Relaxed structures: P-3m1 Pr2O3(0001) on P21/m PbTi3O7(001)

2 cells of Pr2O3(0001) on 1 of PbTi3O7(001), with [11-20] along [010]; the film is strained by −1.9% and −2.1% in the plane and +2.6% along its normal. The learned potential PET-MAD placed the film on the substrate, for up to three pairs of terminations. DFT then relaxed up to 6 Å on each side of the interface, with the rest of the substrate held and the rest of the film rigid, and the same atoms of each slab alone.

The interface (46 O, 4 Pb, 12 Pr and 12 Ti atoms), relaxed in r2SCAN+rVV10:
74
Lattice="3.8079 0 0 0 6.5848 0 0 0 51.84" pbc="T T F"
O 2.854 1.172 6.617
Pb 0.947 2.668 6.87
O 2.854 4.562 7.777
Ti 2.851 6.394 7.823
O 0.948 6.572 8.114
O 0.948 2.515 9.181
O 2.852 0.556 9.64
Ti 0.949 0.778 9.907
Pb 2.853 3.824 10.028
O 0.948 5.472 10.63
O 0.949 1.133 11.801
Ti 0.952 5.727 12.422
O 0.952 3.81 12.711
O 2.856 5.806 12.826
Ti 0.952 2.176 13.391
O 2.856 1.917 13.852
O 0.952 0.093 14.301
Ti 2.856 6.419 14.762
O 0.952 2.789 15.327
O 2.856 4.785 15.442
Ti 2.856 2.868 15.731
O 2.856 0.895 16.355
O 2.856 3.151 17.529
Pb 0.952 4.875 17.779
Ti 2.856 1.275 18.31
O 0.952 1.482 18.597
O 2.856 6.071 18.799
O 0.952 4.048 19.967
O 2.856 2.053 20.169
Ti 0.952 2.26 20.456
Pb 2.856 5.244 20.987
O 0.952 0.384 21.237
O 0.953 2.65 22.401
Ti 0.955 0.642 23.044
O 0.952 5.324 23.349
O 2.856 0.723 23.433
Ti 0.952 3.67 23.972
O 2.857 3.499 24.437
O 0.952 1.627 24.881
Ti 2.857 1.375 25.419
O 0.953 4.285 25.982
O 2.857 6.335 26.206
Ti 2.857 4.455 26.256
O 2.857 2.46 26.851
O 2.857 4.521 28.109
O 0.954 1.026 28.409
Pr 0.953 3.203 28.722
Pr 2.858 0.066 28.94
O 2.86 2.317 30.317
O 0.955 5.374 30.405
Pr 0.956 1.113 31.905
Pr 2.86 4.375 31.879
O 2.86 0.025 32.546
O 0.956 3.271 32.617
O 0.956 1.094 34.351
O 2.86 4.386 34.351
Pr 0.957 3.29 35.035
Pr 2.861 6.583 35.035
O 2.86 2.191 36.571
O 0.956 5.484 36.571
Pr 0.958 1.094 38.106
Pr 2.862 4.386 38.106
O 0.958 3.29 38.792
O 2.862 6.583 38.792
O 0.957 1.094 40.577
O 2.861 4.387 40.577
Pr 0.955 3.289 41.294
Pr 2.859 6.581 41.294
O 2.865 2.198 42.845
O 0.961 5.49 42.845
Pr 0.957 1.093 44.426
Pr 2.861 4.385 44.426
O 0.96 3.289 45.133
O 2.864 6.582 45.133

The strained slab of P-3m1 Pr2O3(0001) alone (18 O and 12 Pr atoms), relaxed in r2SCAN+rVV10:
30
Lattice="3.8079 0 0 0 6.5848 0 0 0 30.24" pbc="T T F"
O 0.959 1.09 6.668
O 2.863 4.383 6.668
Pr 0.959 3.287 7.362
Pr 2.863 6.58 7.362
O 2.864 2.187 8.915
O 0.96 5.479 8.915
Pr 0.959 1.087 10.444
Pr 2.863 4.379 10.444
O 0.959 3.284 11.138
O 2.863 6.576 11.138
O 0.959 1.086 12.9
O 2.863 4.379 12.9
Pr 0.96 3.283 13.584
Pr 2.864 6.575 13.584
O 2.863 2.184 15.119
O 0.959 5.476 15.119
Pr 0.961 1.087 16.654
Pr 2.865 4.379 16.654
O 0.961 3.283 17.34
O 2.865 6.575 17.34
O 0.961 1.087 19.126
O 2.865 4.379 19.126
Pr 0.959 3.281 19.843
Pr 2.862 6.574 19.843
O 2.868 2.19 21.394
O 0.964 5.482 21.394
Pr 0.961 1.085 22.974
Pr 2.865 4.377 22.974
O 0.963 3.282 23.682
O 2.867 6.574 23.682

The interface (46 O, 4 Pb, 12 Pr and 12 Ti atoms), relaxed in r2SCAN+rVV10:
74
Lattice="3.8079 0 0 0 6.5848 0 0 0 51.84" pbc="T T F"
O 0.955 0.889 6.686
O 0.955 3.872 7.165
Ti 0.956 5.826 7.413
O 2.858 5.766 7.706
Ti 0.956 2.302 7.963
O 2.858 1.983 8.545
O 0.954 6.561 9.172
Ti 2.859 6.417 9.582
O 0.954 2.863 9.963
O 2.86 4.82 10.295
Ti 2.854 2.895 10.429
O 2.855 0.94 11.092
O 2.856 3.151 12.252
Pb 0.952 4.875 12.503
Ti 2.856 1.275 13.034
O 0.952 1.482 13.321
O 2.856 6.071 13.522
O 0.952 4.048 14.691
O 2.856 2.053 14.892
Ti 0.952 2.26 15.179
Pb 2.856 5.244 15.71
O 0.952 0.384 15.961
O 0.952 2.64 17.135
Ti 0.952 0.667 17.759
O 0.952 5.335 18.047
O 2.856 0.746 18.163
Ti 0.952 3.701 18.727
O 2.856 3.442 19.189
O 0.952 1.618 19.637
Ti 2.856 1.359 20.099
O 0.952 4.314 20.663
O 2.856 6.31 20.779
Ti 2.856 4.393 21.067
O 2.854 2.437 21.694
O 2.859 4.674 22.867
Pb 0.951 6.463 23.002
Ti 2.847 2.873 23.682
O 2.859 1.032 24.05
O 0.954 2.963 24.031
O 0.952 5.635 25.11
O 2.856 3.603 25.602
Ti 0.952 3.625 25.992
Pb 2.857 6.581 26.006
O 0.953 2.142 27.049
O 0.953 4.705 27.582
Pr 2.857 3.431 28.738
Pr 0.953 0.137 28.881
O 2.857 1.232 29.271
O 2.858 5.346 30.123
O 0.954 2.879 30.271
Pr 2.858 1.55 31.737
Pr 0.954 4.694 31.823
O 0.954 0.392 32.279
O 2.858 3.636 32.597
O 2.858 1.453 34.28
O 0.954 4.746 34.28
Pr 0.955 0.357 34.964
Pr 2.859 3.65 34.964
O 0.954 2.551 36.5
O 2.858 5.843 36.5
Pr 2.86 1.453 38.035
Pr 0.956 4.746 38.035
O 0.956 0.357 38.72
O 2.86 3.65 38.72
O 2.86 1.454 40.506
O 0.956 4.746 40.506
Pr 0.954 0.356 41.223
Pr 2.858 3.648 41.223
O 0.959 2.557 42.774
O 2.863 5.849 42.774
Pr 2.86 1.452 44.355
Pr 0.956 4.744 44.355
O 0.958 0.356 45.062
O 2.862 3.649 45.062
